Relaxed structures from a DFT study of the intrinsic stacking fault on (111) in a random zinc-blende ZnSe0.75Te0.25 alloy

They can include metastable forms and reference structures, such as a clean host or a free molecule. Learned potentials proposed many of the starting structures, and made any amorphous part.

The alloy (54 Se, 18 Te and 72 Zn atoms), relaxed in r2SCAN:
144
Lattice="12.259 -7.0777 0 0 14.1555 0 -2.0432 1.1796 20.0437" pbc="T T T"
Zn 8.218 2.474 0.303
Zn 0.003 9.594 0.348
Zn 10.261 -1.334 0.424
Zn 2.023 -1.148 0.447
Zn 6.108 5.92 0.408
Zn 10.224 5.918 0.434
Zn 8.144 9.405 0.405
Zn 12.175 -4.804 0.485
Zn 6.012 -1.264 0.478
Zn 4.181 2.286 0.452
Zn 2.171 5.981 0.51
Zn 4.063 9.442 0.464
Se 2.05 -1.148 2.929
Se -0.016 2.297 2.949
Se 4.056 2.343 2.907
Te 8.13 2.397 2.92
Se 10.238 5.948 2.915
Se 6.08 5.972 2.878
Se 4.123 9.445 2.944
Se 8.165 9.419 2.893
Te 10.238 -1.277 3.021
Se 6.054 -1.221 2.96
Se 2.122 5.899 2.973
Te 0.043 9.481 2.96
Zn 8.161 7.073 3.63
Zn 4.058 0.018 3.745
Zn 2.023 3.519 3.65
Zn 5.986 3.659 3.683
Zn 8.06 -0.07 3.831
Zn 0.022 -0.014 3.783
Zn 4.1 7.124 3.808
Zn 6.156 10.59 3.751
Zn 2.181 10.697 3.795
Zn 10.208 -3.732 3.87
Zn 10.199 3.671 3.862
Zn 0.122 7.023 3.874
Se 6.139 -3.511 6.225
Se 4.047 -0.044 6.204
Te 8.202 7.115 6.248
Se 10.198 -3.556 6.34
Se 8.177 -0.056 6.294
Te 1.997 3.538 6.273
Se 10.261 3.51 6.308
Te 6.119 3.56 6.284
Se -0.001 7.086 6.329
Se 4.053 7.165 6.287
Se 2.07 10.608 6.252
Se 0.023 14.131 6.261
Zn 4.097 -2.364 6.984
Zn 6.093 1.044 7.007
Zn 0.037 11.785 7.009
Zn 8.159 -2.391 7.116
Zn 10.214 1.158 7.086
Zn 2.011 8.278 7.113
Zn 6.056 8.348 7.111
Zn 10.338 -5.862 7.186
Zn 2.051 1.066 7.151
Zn 8.303 4.685 7.184
Zn -0.113 4.774 7.184
Zn 4.049 4.868 7.19
Te 4.105 -2.37 9.596
Se 8.238 -2.403 9.6
Se 10.261 1.121 9.57
Se 1.994 1.218 9.625
Te 6.134 1.189 9.604
Se 4.038 4.778 9.639
Se 8.191 4.772 9.631
Se 2.006 8.181 9.587
Se 6.145 8.268 9.565
Te -0.036 11.791 9.624
Se 10.227 -5.866 9.652
Se -0.017 4.716 9.655
Zn 8.317 2.42 10.343
Zn 6.114 5.922 10.319
Zn 3.98 2.439 10.433
Zn 4.048 9.289 10.363
Zn 8.18 9.43 10.427
Zn 6.279 -1.255 10.511
Zn 10.221 -1.2 10.452
Zn 2.031 -1.068 10.535
Zn -0.021 2.38 10.474
Zn 2.008 5.885 10.474
Zn 10.131 5.99 10.53
Zn 0.009 9.323 10.488
Se 8.237 -4.704 12.908
Se 10.254 -1.222 12.927
Se 3.989 2.334 12.895
Te 8.237 2.326 12.945
Te 6.122 5.939 12.933
Se 6.167 -1.201 12.953
Se 1.984 -1.139 12.984
Se 0.001 2.367 12.953
Se 1.984 5.856 12.957
Se 10.255 5.974 13.001
Se -0.011 9.428 12.962
Te 4.032 9.429 12.965
Zn 4.078 -0.03 13.644
Zn 6.228 -3.533 13.717
Zn 6.015 3.456 13.688
Zn 10.243 -3.544 13.756
Zn 8.224 -0.146 13.793
Zn 0.005 0.068 13.829
Zn 2.011 3.523 13.788
Zn 10.314 3.645 13.819
Zn -0.008 7.079 13.753
Zn 8.262 7.156 13.849
Zn 1.929 10.695 13.828
Zn 3.945 7.003 13.913
Se 10.247 -3.553 16.238
Se 8.286 -0.068 16.247
Se 0.031 7.086 16.208
Se -0.035 0.032 16.313
Te 4.034 -0.021 16.25
Se 1.995 3.554 16.262
Te 6.131 3.56 16.289
Se 10.295 3.592 16.277
Se 8.223 7.118 16.313
Se 1.957 10.601 16.313
Te 6.15 10.573 16.327
Se 4.021 7.056 16.372
Zn 6.265 1.065 17.043
Zn 10.277 1.207 16.953
Zn -0.02 4.749 16.997
Zn 8.302 4.793 17.09
Zn 2.001 8.269 17.137
Zn 10.224 -5.859 17.153
Zn 8.305 -2.358 17.174
Zn 1.934 1.256 17.171
Zn 3.954 4.736 17.189
Zn 6.126 8.107 17.188
Zn 3.959 11.71 17.21
Zn 0.015 11.852 17.167
Se 8.162 -2.458 19.637
Te 6.111 1.13 19.636
Te 10.254 1.217 19.569
Te 0.004 4.708 19.627
Se 4.072 4.753 19.647
Se 8.2 4.818 19.566
Se 10.205 8.237 19.637
Se 2.082 8.312 19.624
Se 0.041 11.864 19.638
Se 2.013 1.155 19.653
Se 6.126 8.221 19.666
Se 4.046 11.746 19.683

The alloy (54 Se, 18 Te and 72 Zn atoms), relaxed in r2SCAN:
144
Lattice="12.259 -7.0777 0 0 14.1555 0 0 -2.3593 20.0441" pbc="T T T"
Zn 12.188 -4.804 0.368
Zn 5.998 -1.267 0.421
Zn 10.264 -1.335 0.4
Zn 2.007 -1.159 0.435
Zn 8.195 2.49 0.416
Zn 10.22 5.933 0.433
Zn 2.185 5.965 0.375
Zn 8.141 9.399 0.426
Zn 4.185 2.302 0.495
Zn 6.135 5.913 0.459
Zn 4.057 9.436 0.458
Zn 0.012 9.576 0.472
Se 8.115 -4.747 2.923
Se 2.026 -1.221 2.916
Se 6.054 -1.198 2.887
Se 8.138 2.449 2.887
Se 6.178 5.914 2.942
Se 10.215 5.893 2.909
Se 0.021 9.503 2.942
Se 4.085 9.458 2.936
Te 12.258 -4.802 2.979
Te 10.175 -1.189 2.988
Se 4.163 2.337 2.962
Te 2.113 5.923 2.98
Zn 8.008 0.112 3.642
Zn 6.103 -3.525 3.719
Zn 4.048 -0.024 3.678
Zn 10.207 3.551 3.658
Zn 8.205 7.07 3.744
Zn 6.141 3.585 3.793
Zn 0 7.203 3.848
Zn 4.238 7.154 3.812
Zn 2.069 10.627 3.778
Zn 10.101 -3.642 3.889
Zn 0 -0.171 3.857
Zn 2.158 3.459 3.862
Se 6.096 -3.585 6.187
Se 8.183 7.11 6.221
Se 12.245 -7.089 6.331
Se 10.221 -3.609 6.333
Te 4.037 -0.002 6.29
Te 8.155 0.022 6.258
Se 2.038 3.537 6.32
Se 6.091 3.626 6.277
Te 10.245 3.581 6.268
Se 0.051 7.049 6.301
Se 4.117 7.072 6.264
Se 2.072 10.601 6.257
Zn 8.131 -2.489 7.003
Zn 2.081 8.253 7.006
Zn 6.145 8.258 6.987
Zn 10.203 -5.945 7.133
Zn 0.004 4.698 7.087
Zn 4.048 4.735 7.107
Zn 8.089 4.813 7.106
Zn 4.103 -2.477 7.151
Zn 10.342 1.139 7.171
Zn 1.927 1.235 7.195
Zn 6.096 1.33 7.186
Zn 0.128 11.84 7.184
Se 10.28 -5.946 9.613
Se 4.041 -2.319 9.627
Te 8.175 -2.345 9.601
Se 6.081 1.242 9.636
Se 10.233 1.233 9.621
Se 4.044 4.644 9.583
Se 0.045 4.664 9.572
Se 8.182 4.732 9.563
Te 2.008 8.259 9.623
Te 6.148 8.25 9.597
Se 2.023 1.179 9.663
Se 0.012 11.833 9.651
Zn 10.359 -1.116 10.342
Zn 8.157 2.385 10.312
Zn 6.026 -1.097 10.434
Zn 6.085 5.752 10.361
Zn 10.219 5.885 10.431
Zn 8.321 -4.789 10.513
Zn 2.024 -1.16 10.476
Zn 0.003 2.343 10.457
Zn 4.051 2.35 10.473
Zn 12.171 2.454 10.523
Zn 2.05 5.79 10.489
Zn 4.075 9.551 10.538
Se 6.042 -1.208 12.895
Te 10.281 -1.213 12.945
Se 0.037 2.318 12.931
Te 8.166 2.397 12.926
Se 10.279 5.901 12.91
Se 8.211 -4.742 12.955
Se 2.048 -1.174 12.953
Se 4.026 2.317 12.955
Se 2.029 5.893 12.963
Te 6.07 5.885 12.963
Se 0.039 9.515 12.997
Se 4.033 9.477 12.986
Zn 6.125 -3.569 13.655
Zn 8.064 -0.079 13.697
Zn 0.024 -0.008 13.746
Zn 8.27 7.078 13.706
Zn 10.265 -3.684 13.796
Zn 4.065 -0.019 13.776
Zn 2.035 3.545 13.755
Zn 0.094 7.19 13.819
Zn 3.97 7.157 13.83
Zn 2.052 10.68 13.828
Zn 5.99 3.458 13.91
Zn 10.303 3.605 13.859
Se 0.026 -0.015 16.224
Se 4.058 0.013 16.247
Se 2.072 3.558 16.208
Te 6.08 -3.555 16.264
Se 10.322 -3.596 16.25
Te 8.18 0.034 16.301
Se 10.259 3.56 16.325
Te 8.188 7.028 16.314
Se 0.068 7.143 16.279
Se 3.994 7.066 16.314
Se 2.014 10.64 16.311
Se 6.07 3.508 16.37
Zn 2.036 1.203 16.947
Zn 0.053 4.763 16.948
Zn 8.306 -2.453 17.061
Zn 4.062 4.731 17.127
Zn 0.006 11.825 17.123
Zn 10.337 -5.893 17.153
Zn 3.972 -2.277 17.175
Zn 6.003 1.195 17.211
Zn 10.345 1.244 17.156
Zn 8.168 4.568 17.19
Zn 6.002 8.166 17.204
Zn 2.046 8.305 17.182
Se 10.187 -5.993 19.615
Te 2.075 1.147 19.563
Se 10.246 1.258 19.646
Se 12.243 4.678 19.597
Te 0.03 4.777 19.562
Se 4.17 4.772 19.61
Se 4.036 -2.369 19.658
Te 8.151 -2.377 19.655
Se 6.12 1.217 19.679
Se 8.169 4.687 19.669
Se 6.088 8.197 19.675
Se 2.065 8.305 19.659

The alloy (54 Se, 18 Te and 72 Zn atoms), relaxed in r2SCAN:
144
Lattice="12.259 -7.0777 0 0 14.1555 0 2.0432 1.1796 20.0442" pbc="T T T"
Zn 12.264 2.511 0.324
Zn 4.056 9.437 0.329
Zn 8.201 2.477 0.411
Zn 6.126 5.923 0.445
Zn 10.196 5.944 0.403
Zn 2.185 5.96 0.381
Zn 8.146 9.409 0.423
Zn 2.031 13.001 0.434
Zn 12.195 -4.78 0.482
Zn 6.008 -1.269 0.467
Zn 4.172 2.274 0.488
Zn 10.261 -1.31 0.568
Se 12.248 -4.749 2.945
Se 6.12 -1.172 2.945
Se 8.13 2.382 2.881
Te 12.201 2.397 2.933
Se 6.178 5.9 2.927
Se 10.169 5.977 2.874
Se 8.216 9.446 2.919
Te 4.115 9.452 2.946
Se 2.059 13.023 2.916
Se 10.177 -1.23 3.021
Se 4.102 2.294 2.952
Te 2.073 5.828 2.987
Zn 8.14 0.032 3.7
Zn 6.112 3.541 3.666
Zn 10.061 3.67 3.688
Zn 12.246 7.057 3.657
Zn 10.238 -3.581 3.785
Zn 4.104 -0.018 3.791
Zn 2.055 3.364 3.834
Zn 8.168 7.121 3.77
Zn 6.259 10.669 3.783
Zn 12.174 -0.062 3.864
Zn 4.204 7.014 3.896
Zn 2.024 10.741 3.854
Se 10.219 -3.518 6.249
Se 8.132 -0.039 6.176
Se 6.153 10.601 6.242
Se 12.273 -0.054 6.317
Se 4.108 -0.022 6.266
Se 2.031 3.53 6.316
Te 6.085 3.545 6.282
Te 10.204 3.562 6.287
Se 4.089 7.083 6.343
Te 12.288 7.108 6.268
Se 8.134 7.161 6.263
Se 2.093 10.585 6.303
Zn 8.173 -2.356 6.974
Zn 10.174 1.042 7
Zn 4.125 11.784 7.006
Zn 12.25 -2.397 7.117
Zn 6.142 1.067 7.143
Zn 2.049 8.239 7.098
Zn 6.103 8.276 7.115
Zn 10.131 8.336 7.113
Zn 2.165 1.227 7.181
Zn 12.394 4.675 7.189
Zn 3.971 4.771 7.191
Zn 8.138 4.874 7.193
Te 8.185 -2.368 9.588
Se 12.323 -2.407 9.601
Se 2.054 1.214 9.648
Se 6.08 1.22 9.621
Te 10.216 1.187 9.599
Se 8.124 4.781 9.641
Se 12.278 4.766 9.634
Se 2.087 8.2 9.579
Se 6.093 8.183 9.589
Se 10.226 8.262 9.568
Te 4.052 11.793 9.623
Se 4.065 4.716 9.659
Zn 12.398 2.415 10.348
Zn 10.202 5.917 10.323
Zn 12.263 -4.731 10.425
Zn 8.066 2.44 10.429
Zn 8.134 9.292 10.364
Zn 10.361 -1.257 10.504
Zn 6.117 -1.064 10.536
Zn 4.064 2.38 10.475
Zn 2.044 5.877 10.457
Zn 6.092 5.887 10.474
Zn 4.095 9.326 10.49
Zn 1.958 13.068 10.526
Se 12.326 -4.712 12.906
Se 10.254 -1.204 12.947
Se 8.081 2.334 12.89
Se 2.078 5.855 12.931
Te 10.217 5.932 12.936
Se 6.078 -1.134 12.985
Te 12.32 2.321 12.95
Se 4.089 2.373 12.954
Se 6.069 5.858 12.955
Se 4.076 9.431 12.963
Te 8.126 9.428 12.967
Se 2.087 13.051 12.999
Zn 8.173 -0.025 13.65
Zn 10.325 -3.533 13.716
Zn 10.102 3.453 13.703
Zn 12.305 -0.151 13.797
Zn 4.095 0.073 13.822
Zn 2.065 3.533 13.758
Zn 6.107 3.523 13.782
Zn 4.075 7.082 13.752
Zn 2.137 10.722 13.818
Zn 6.02 10.697 13.82
Zn 8.037 6.995 13.901
Zn 12.355 7.151 13.858
Se 2.059 3.528 16.241
Se 4.107 7.085 16.205
Te 10.254 -3.577 16.326
Se 12.359 -0.07 16.253
Se 4.05 0.043 16.303
Te 8.134 -0.009 16.259
Se 6.098 3.553 16.254
Te 10.212 3.554 16.307
Se 12.309 7.113 16.324
Se 6.046 10.603 16.3
Se 2.105 10.668 16.277
Se 8.116 7.038 16.359
Zn 4.071 4.732 16.962
Zn 2.086 8.28 16.953
Zn 10.361 1.072 17.093
Zn 12.374 4.79 17.117
Zn 6.101 8.258 17.094
Zn 4.089 11.857 17.129
Zn 8.057 -2.443 17.183
Zn 12.391 -2.342 17.217
Zn 2.05 1.223 17.16
Zn 6.023 1.258 17.166
Zn 8.046 4.73 17.224
Zn 10.205 8.111 17.173
Se 2.03 1.169 19.645
Se 6.103 1.155 19.649
Te 4.109 4.676 19.58
Se 12.26 4.817 19.596
Se 10.195 8.242 19.649
Te 2.055 8.283 19.57
Se 6.199 8.291 19.57
Se 8.152 11.755 19.65
Se 4.108 11.872 19.591
Se 12.25 -2.42 19.691
Te 10.215 1.143 19.695
Se 8.158 4.749 19.695

The alloy (54 Se, 18 Te and 72 Zn atoms), relaxed in r2SCAN:
144
Lattice="12.259 -7.0777 0 0 14.1555 0 0 -2.3593 20.0436" pbc="T T T"
Zn 10.238 1.346 0.311
Zn 2.178 8.345 0.332
Zn 4.094 -2.353 0.413
Zn 12.15 -2.403 0.382
Zn 5.995 1.246 0.42
Zn 8.177 4.726 0.427
Zn 6.153 8.224 0.434
Zn 10.217 8.204 0.433
Zn 0.031 11.835 0.426
Zn 8.148 -2.519 0.468
Zn 2.01 1.08 0.463
Zn 4.162 4.798 0.491
Se 10.204 -5.947 2.924
Se 8.109 -2.451 2.939
Se 4.1 -2.327 2.887
Se 2.036 1.151 2.931
Se 6.066 1.213 2.89
Te 10.186 1.238 2.904
Se 8.146 4.746 2.906
Se 6.169 8.229 2.918
Se 0.037 11.899 2.908
Te 12.237 -2.426 2.983
Se 4.151 4.684 2.965
Te 2.118 8.312 2.951
Zn 8.036 -0.065 3.638
Zn 6.063 -3.58 3.723
Zn 4.078 0.002 3.67
Zn 10.237 3.719 3.698
Zn 8.183 7.064 3.744
Zn 10.09 -3.652 3.83
Zn 0 0.047 3.801
Zn 2.16 3.459 3.805
Zn 6.171 3.525 3.79
Zn 4.217 7.001 3.804
Zn 2.06 10.788 3.813
Zn 0 7.092 3.886
Se 6.068 -3.605 6.197
Se 8.17 7.105 6.227
Se 12.245 -7.028 6.293
Se 10.215 -3.61 6.294
Te 4.05 0 6.29
Te 8.176 -0.023 6.257
Se 2.045 3.537 6.284
Se 6.11 3.603 6.281
Te 10.259 3.616 6.304
Se 0.054 7.025 6.331
Se 4.099 7.029 6.26
Se 2.06 10.64 6.287
Zn 8.121 -2.528 7.01
Zn 6.12 8.234 6.983
Zn 2.081 8.262 6.991
Zn 10.191 -5.932 7.123
Zn 0.004 4.671 7.094
Zn 4.055 4.702 7.111
Zn 8.085 4.815 7.129
Zn 4.102 -2.467 7.176
Zn 10.345 1.144 7.16
Zn 1.939 1.25 7.186
Zn 6.122 1.307 7.184
Zn 0.13 11.906 7.191
Se 10.277 -5.946 9.605
Te 8.176 -2.362 9.604
Se 4.044 -2.317 9.646
Se 6.094 1.23 9.635
Se 10.234 1.231 9.613
Se 4.045 4.631 9.584
Se 0.045 4.651 9.573
Se 8.179 4.73 9.582
Te 6.139 8.24 9.596
Te 2.009 8.259 9.612
Se 2.027 1.18 9.655
Se 0.014 11.853 9.656
Zn 10.357 -1.12 10.334
Zn 8.162 2.379 10.322
Zn 6.035 -1.103 10.445
Zn 6.079 5.747 10.371
Zn 10.217 5.892 10.438
Zn 8.314 -4.803 10.513
Zn 2.028 -1.151 10.486
Zn 0.003 2.334 10.458
Zn 4.06 2.339 10.47
Zn 12.172 2.461 10.506
Zn 2.051 5.788 10.478
Zn 4.072 9.547 10.543
Se 6.044 -1.207 12.906
Te 10.279 -1.215 12.94
Se 0.037 2.317 12.931
Te 8.173 2.395 12.936
Se 10.28 5.912 12.917
Se 8.204 -4.746 12.954
Se 2.048 -1.164 12.962
Se 4.034 2.314 12.95
Se 2.031 5.893 12.954
Te 6.071 5.886 12.972
Se 0.039 9.52 12.981
Se 4.027 9.475 12.991
Zn 6.12 -3.572 13.657
Zn 8.067 -0.082 13.711
Zn 2.041 3.542 13.74
Zn 8.269 7.08 13.72
Zn 10.259 -3.687 13.789
Zn 0.025 -0.002 13.763
Zn 4.067 -0.016 13.787
Zn 0.094 7.193 13.802
Zn 3.969 7.153 13.836
Zn 2.046 10.687 13.822
Zn 5.995 3.456 13.91
Zn 10.309 3.614 13.854
Se 10.313 -3.606 16.245
Se 0.024 -0.005 16.246
Se 2.079 3.549 16.194
Te 6.07 -3.565 16.265
Se 4.056 0.016 16.258
Te 8.181 0.021 16.316
Se 10.269 3.576 16.32
Te 8.19 7.029 16.328
Se 0.067 7.142 16.261
Se 3.995 7.054 16.32
Se 2.003 10.652 16.303
Se 6.078 3.503 16.369
Zn 0.054 4.753 16.905
Zn 2.035 1.207 16.966
Zn 8.296 -2.473 17.061
Zn 10.347 1.257 17.123
Zn 4.065 4.713 17.125
Zn 2.046 8.315 17.146
Zn 0.008 11.841 17.146
Zn 10.331 -5.891 17.179
Zn 3.966 -2.278 17.165
Zn 6.008 1.194 17.211
Zn 8.174 4.565 17.184
Zn 6.002 8.159 17.209
Te 0.046 4.757 19.503
Se 10.181 -5.982 19.641
Se 4.036 -2.373 19.638
Te 2.074 1.166 19.584
Se 10.248 1.307 19.6
Se 4.151 4.735 19.605
Se 12.244 4.715 19.623
Se 2.06 8.33 19.609
Te 8.138 -2.4 19.65
Se 6.124 1.22 19.673
Se 8.177 4.69 19.656
Se 6.084 8.196 19.675

The alloy (54 Se, 18 Te and 72 Zn atoms), relaxed in r2SCAN:
144
Lattice="12.259 -7.0777 0 0 14.1555 0 2.0432 1.1796 20.0439" pbc="T T T"
Zn 10.226 1.335 0.35
Zn 2.177 8.338 0.323
Zn 12.153 -2.405 0.385
Zn 5.994 1.223 0.43
Zn 8.183 4.734 0.4
Zn 12.29 4.743 0.392
Zn 6.152 8.223 0.438
Zn 10.204 8.21 0.41
Zn 8.145 -2.512 0.484
Zn 2.036 1.082 0.459
Zn 4.152 4.808 0.472
Zn 4.096 11.808 0.454
Se 2.086 1.164 2.927
Se 6.066 1.176 2.902
Se 4.144 4.709 2.942
Se 8.16 4.77 2.872
Se 12.296 4.799 2.861
Se 6.162 8.226 2.926
Se 10.179 8.221 2.895
Te 2.123 8.297 2.941
Se 4.102 11.839 2.939
Se 8.104 -2.441 2.958
Te 12.249 -2.431 2.986
Te 10.171 1.223 2.952
Zn 12.267 7.13 3.649
Zn 8.023 -0.076 3.734
Zn 6.178 3.523 3.664
Zn 10.232 3.732 3.686
Zn 6.073 10.56 3.747
Zn 10.091 -3.643 3.819
Zn 4.086 0.009 3.784
Zn 2.178 3.472 3.823
Zn 4.217 7.008 3.836
Zn 8.173 7.074 3.768
Zn 2.044 10.764 3.793
Zn 12.278 0.007 3.899
Se 8.11 -0.073 6.207
Se 6.097 10.569 6.219
Se 10.184 -3.527 6.28
Se 4.107 -0.011 6.265
Se 12.291 -0.045 6.346
Te 6.113 3.533 6.286
Se 2.063 3.562 6.31
Te 10.249 3.574 6.29
Se 4.081 7.074 6.302
Se 8.133 7.15 6.267
Te 12.291 7.138 6.268
Se 2.083 10.594 6.264
Zn 8.118 -2.394 6.984
Zn 10.167 1.042 6.983
Zn 4.1 11.789 6.998
Zn 12.25 -2.401 7.103
Zn 2.066 8.255 7.102
Zn 6.087 8.253 7.106
Zn 10.12 8.328 7.134
Zn 6.138 1.06 7.167
Zn 2.174 1.253 7.173
Zn 12.418 4.704 7.2
Zn 4.003 4.78 7.196
Zn 8.164 4.867 7.194
Te 8.168 -2.38 9.596
Se 12.323 -2.408 9.592
Se 2.056 1.227 9.644
Se 6.079 1.22 9.639
Te 10.216 1.188 9.588
Se 8.134 4.774 9.643
Se 12.289 4.774 9.64
Se 2.097 8.207 9.579
Se 6.09 8.176 9.581
Se 10.226 8.259 9.584
Te 4.046 11.795 9.615
Se 4.075 4.721 9.661
Zn 12.399 2.417 10.34
Zn 10.206 5.913 10.332
Zn 12.264 -4.727 10.43
Zn 8.072 2.435 10.44
Zn 2.045 5.878 10.446
Zn 8.127 9.282 10.37
Zn 10.354 -1.261 10.488
Zn 6.109 -1.068 10.544
Zn 4.065 2.385 10.48
Zn 6.103 5.885 10.475
Zn 4.102 9.331 10.492
Zn 1.964 13.082 10.526
Se 12.321 -4.708 12.911
Se 10.246 -1.207 12.935
Se 8.083 2.327 12.902
Te 12.319 2.322 12.944
Se 2.077 5.856 12.923
Te 10.215 5.929 12.944
Se 6.068 -1.142 12.992
Se 4.087 2.372 12.958
Se 6.073 5.853 12.954
Se 4.076 9.432 12.963
Te 8.115 9.419 12.972
Se 2.083 13.059 12.996
Zn 10.311 -3.534 13.713
Zn 8.165 -0.037 13.652
Zn 10.104 3.451 13.712
Zn 4.079 7.079 13.744
Zn 12.299 -0.153 13.784
Zn 4.091 0.072 13.828
Zn 2.064 3.536 13.757
Zn 6.107 3.52 13.784
Zn 2.137 10.729 13.808
Zn 6.016 10.693 13.836
Zn 8.035 6.991 13.912
Zn 12.351 7.154 13.86
Se 12.357 -0.065 16.24
Se 2.064 3.536 16.241
Se 4.118 7.091 16.197
Te 10.233 -3.58 16.323
Se 4.047 0.038 16.308
Te 8.119 -0.027 16.263
Se 6.099 3.554 16.256
Te 10.221 3.559 16.315
Se 12.314 7.115 16.325
Se 6.047 10.597 16.32
Se 2.116 10.683 16.267
Se 8.119 7.036 16.37
Zn 2.093 8.294 16.913
Zn 4.076 4.745 16.958
Zn 10.344 1.067 17.062
Zn 12.389 4.791 17.12
Zn 6.109 8.255 17.116
Zn 4.099 11.856 17.148
Zn 8.048 -2.453 17.224
Zn 12.374 -2.347 17.178
Zn 2.054 1.23 17.152
Zn 6.014 1.258 17.16
Zn 8.049 4.727 17.221
Zn 10.213 8.108 17.169
Te 2.078 8.298 19.514
Se 12.22 -2.433 19.64
Se 2.034 1.181 19.629
Se 6.085 1.154 19.633
Te 4.114 4.702 19.573
Se 12.287 4.827 19.595
Se 10.212 8.234 19.637
Se 6.196 8.278 19.594
Se 4.119 11.866 19.611
Te 10.183 1.136 19.652
Se 8.164 4.747 19.684
Se 8.125 11.739 19.694

The alloy (54 Se, 18 Te and 72 Zn atoms), relaxed in r2SCAN:
144
Lattice="12.259 -7.0777 0 0 14.1555 0 -2.0432 1.1796 20.045" pbc="T T T"
Zn 2.177 8.337 0.324
Zn 4.096 -2.353 0.443
Zn 12.137 -2.396 0.365
Zn 2.019 1.065 0.445
Zn 5.999 1.217 0.446
Zn 10.225 1.342 0.367
Zn 8.198 4.717 0.389
Zn 4.164 4.817 0.442
Zn 6.145 8.233 0.417
Zn 10.227 8.216 0.409
Zn 8.149 -2.51 0.49
Zn 0.016 11.824 0.453
Se 4.104 -2.335 2.924
Se 2.051 1.131 2.91
Se 6.075 1.163 2.921
Se 4.161 4.73 2.905
Se 8.193 4.738 2.856
Se 6.154 8.241 2.899
Se 10.221 8.241 2.894
Te 2.115 8.288 2.941
Se 0.003 11.881 2.942
Se 8.114 -2.442 2.968
Te 10.164 1.229 2.974
Te -0.035 4.662 2.961
Zn 6.183 3.535 3.638
Zn 8.19 7.072 3.628
Zn 4.064 -0.005 3.736
Zn 2.18 3.469 3.677
Zn 8.044 -0.092 3.779
Zn -0.003 0.056 3.774
Zn 10.215 3.694 3.813
Zn 4.222 7.022 3.842
Zn 6.087 10.569 3.757
Zn 2.045 10.757 3.784
Zn 10.093 -3.636 3.86
Zn 0.007 7.085 3.907
Se 6.106 -3.522 6.236
Se 4.045 -0.054 6.205
Se 2.026 10.617 6.246
Se 10.177 -3.524 6.334
Se 8.178 -0.073 6.26
Se 0.02 0.01 6.26
Te 2.036 3.535 6.299
Te 6.174 3.53 6.255
Se 10.267 3.522 6.277
Se 4.073 7.137 6.316
Te 8.208 7.119 6.253
Se -0.023 7.094 6.355
Zn 6.102 1.022 6.999
Zn 0.015 11.816 7.013
Zn 4.064 11.783 6.983
Zn 8.13 -2.39 7.122
Zn 10.192 1.172 7.089
Zn 2.012 8.276 7.097
Zn 6.06 8.341 7.131
Zn 10.332 -5.834 7.181
Zn 2.061 1.065 7.168
Zn 8.323 4.688 7.189
Zn -0.106 4.77 7.172
Zn 4.105 4.838 7.2
Se 10.226 -5.853 9.649
Se 8.228 -2.4 9.603
Se 10.249 1.128 9.57
Se 1.996 1.216 9.641
Te 6.134 1.183 9.598
Se -0.016 4.716 9.647
Se 4.057 4.767 9.647
Se 8.196 4.773 9.631
Se 2.005 8.18 9.576
Se 6.147 8.268 9.582
Te -0.043 11.8 9.625
Te 4.092 11.781 9.596
Zn 8.308 2.422 10.35
Zn 6.123 5.921 10.331
Zn 8.179 -4.721 10.435
Zn 10.218 -1.198 10.443
Zn 3.988 2.43 10.443
Zn 4.042 9.286 10.367
Zn 6.267 -1.258 10.511
Zn 2.027 -1.071 10.546
Zn -0.021 2.384 10.478
Zn 2.016 5.882 10.458
Zn 10.129 6.003 10.528
Zn 0.007 9.326 10.477
Se 8.238 -4.707 12.915
Se 10.253 -1.223 12.921
Se 4.001 2.328 12.905
Se 1.988 5.853 12.944
Te 6.132 5.931 12.942
Se 6.161 -1.207 12.952
Se 1.987 -1.141 12.993
Te 8.236 2.324 12.951
Se 0.003 2.372 12.957
Se 10.256 5.982 12.997
Se -0.01 9.43 12.954
Te 4.028 9.421 12.969
Zn 6.225 -3.538 13.714
Zn 4.08 -0.033 13.66
Zn 6.021 3.454 13.715
Zn -0.005 7.078 13.739
Zn 10.241 -3.541 13.759
Zn 8.218 -0.151 13.786
Zn 0.007 0.071 13.828
Zn 2.022 3.522 13.781
Zn 10.316 3.652 13.806
Zn 1.927 10.693 13.834
Zn 3.95 6.991 13.909
Zn 8.265 7.154 13.862
Se 10.235 -3.546 16.242
Se 8.269 -0.065 16.242
Se 0.027 7.09 16.193
Se -0.037 0.037 16.309
Te 4.032 -0.021 16.269
Se 2.009 3.556 16.255
Te 6.138 3.56 16.319
Se 10.292 3.606 16.264
Se 8.223 7.113 16.326
Se 1.952 10.604 16.319
Te 6.141 10.569 16.323
Se 4.031 7.036 16.368
Zn 10.263 1.219 16.911
Zn -0.013 4.745 16.963
Zn 10.224 -5.857 17.147
Zn 6.259 1.068 17.07
Zn 8.31 4.79 17.12
Zn 2.018 8.258 17.102
Zn 8.282 -2.35 17.169
Zn 1.927 1.263 17.165
Zn 3.961 4.726 17.217
Zn 6.124 8.106 17.181
Zn 3.96 11.705 17.216
Zn 0.005 11.86 17.164
Te 10.247 1.23 19.512
Se 8.127 -2.435 19.629
Se 2.001 1.155 19.638
Te 0.023 4.7 19.579
Se 8.216 4.824 19.597
Se 10.202 8.24 19.624
Se 2.106 8.287 19.575
Se 0.016 11.872 19.632
Te 6.102 1.137 19.662
Se 4.084 4.74 19.679
Se 6.133 8.232 19.651
Se 4.043 11.747 19.684
